Relaxed point defects in BeGeAs2 (Pna21)

Each is one defect in a periodic cell, named by the atoms that it adds and removes. Nearby atoms may have rearranged, and its site needn't be the most stable one. Unless it was free, the lattice is the bulk crystal's, which may come from another functional.

One interstitial H atom (As32Be16Ge16H, charge +1), loosely relaxed in r2SCAN:
65
Lattice="-6.6015 -7.603 6.3012 6.6015 -7.603 6.3012 -6.6015 7.603 6.3012" pbc="T T T"
Ge -0.558 -0.953 3.169
As -0.47 -4.64 5.422
As -3.781 0.853 5.421
As -3.903 -2.745 5.621
As -0.602 -1.058 5.609
Be -6.058 -2.893 6.239
Ge -6.028 -6.657 6.309
Ge 0.57 -6.637 6.33
Ge -2.722 -4.749 6.317
Ge 3.853 -4.748 6.304
Be 0.569 -2.849 6.307
Be -2.733 -0.936 6.303
Ge -6.032 0.965 6.316
Ge -2.76 2.853 6.332
Be -6.035 4.756 6.303
As -2.81 -8.426 8.578
As 3.79 -8.43 8.578
As 0.495 -2.941 8.573
As -5.994 -2.728 8.556
As -2.775 -0.795 8.567
As -6.109 4.668 8.567
As -5.969 -6.563 8.749
As 3.863 -4.835 8.742
As 0.607 -6.543 8.769
As -2.676 -4.843 8.758
As -5.972 1.12 8.755
As -2.694 2.773 8.768
Ge -3.859 -10.424 9.47
Ge 2.74 -10.433 9.47
Ge -0.558 -8.553 9.47
Be 2.734 -6.65 9.46
Be -3.843 -6.632 9.468
Be -7.284 -4.962 9.502
Be -0.544 -4.737 9.459
Ge -3.73 -2.799 9.502
Ge -0.528 -0.933 9.471
Ge -7.193 -0.813 9.504
Be -3.849 0.974 9.467
Be -7.155 2.895 9.458
H -6.515 -3.625 9.705
As -0.493 -12.271 11.715
As -3.769 -6.748 11.726
As -0.476 -4.64 11.721
As -3.783 0.847 11.726
As -10.373 0.855 11.724
As -7.093 -4.669 11.757
As -3.906 -10.34 11.908
As -0.602 -8.652 11.92
As -10.504 -2.736 11.918
As -3.895 -2.738 11.927
As -0.602 -1.054 11.909
As -7.207 -1.041 11.925
Be -2.733 -8.547 12.603
Ge -6.018 -6.672 12.63
Ge -2.725 -4.749 12.632
Be -6.036 -2.847 12.597
Be -9.34 -0.937 12.617
Be -2.73 -0.934 12.617
As -2.822 -8.423 14.866
As -6.113 -2.945 14.869
As -5.976 -6.53 15.064
As -2.684 -4.832 15.071
Be -7.157 -4.737 15.747
Ge -3.859 -10.419 15.782
Be -3.849 -6.626 15.762

One interstitial H atom (As32Be16Ge16H, charge -1), relaxed in r2SCAN:
65
Lattice="-6.6015 -7.603 6.3012 6.6015 -7.603 6.3012 -6.6015 7.603 6.3012" pbc="T T T"
Ge -0.569 -0.993 3.149
As -0.509 -4.655 5.417
As -3.801 0.829 5.415
As -3.927 -2.764 5.607
As -0.634 -1.061 5.599
Ge -6.075 -6.66 6.312
Ge 0.535 -6.654 6.33
Ge -2.754 -4.789 6.322
Ge 3.833 -4.759 6.319
Be -6.065 -2.856 6.29
Be 0.538 -2.86 6.305
Be -2.767 -0.959 6.302
Ge -6.064 0.938 6.308
Ge -2.759 2.818 6.343
Be -6.074 4.738 6.324
H -1.885 -6.794 7.771
As -2.696 -8.124 8.381
As 3.774 -8.46 8.569
As -6.13 -2.951 8.559
As 0.447 -2.956 8.572
As -2.85 -0.806 8.566
As -6.111 4.626 8.583
As -2.702 -4.845 8.748
As -6.019 1.047 8.749
As -6.043 -6.555 8.753
As 0.671 -6.531 8.768
As 3.906 -4.845 8.76
As -2.725 2.717 8.778
Ge -3.78 -10.353 9.411
Ge -0.548 -8.52 9.447
Be -7.18 -4.735 9.449
Ge -3.864 -2.821 9.446
Ge -7.181 -0.96 9.444
Be -7.185 2.852 9.444
Ge 2.705 -10.453 9.463
Be 2.778 -6.653 9.458
Be -3.923 -6.592 9.461
Be -0.561 -4.767 9.453
Ge -0.597 -0.947 9.467
Be -3.888 0.949 9.464
As -0.511 -12.259 11.715
As -3.812 -6.781 11.712
As -7.113 -4.655 11.718
As -0.508 -4.658 11.718
As -10.431 0.847 11.684
As -3.808 0.836 11.725
As -3.944 -10.39 11.896
As -0.643 -8.665 11.892
As -10.537 -2.777 11.915
As -3.935 -2.752 11.901
As -7.217 -1.066 11.877
As -0.635 -1.069 11.909
Be -9.361 -0.955 12.502
Be -2.784 -8.593 12.597
Ge -6.065 -6.657 12.61
Ge -2.771 -4.767 12.603
Be -6.063 -2.863 12.602
Be -2.769 -0.958 12.607
As -2.845 -8.451 14.864
As -6.16 -2.961 14.871
As -2.719 -4.856 15.047
As -6.014 -6.554 15.052
Be -3.885 -6.649 15.728
Be -7.198 -4.771 15.748
Ge -3.891 -10.457 15.766
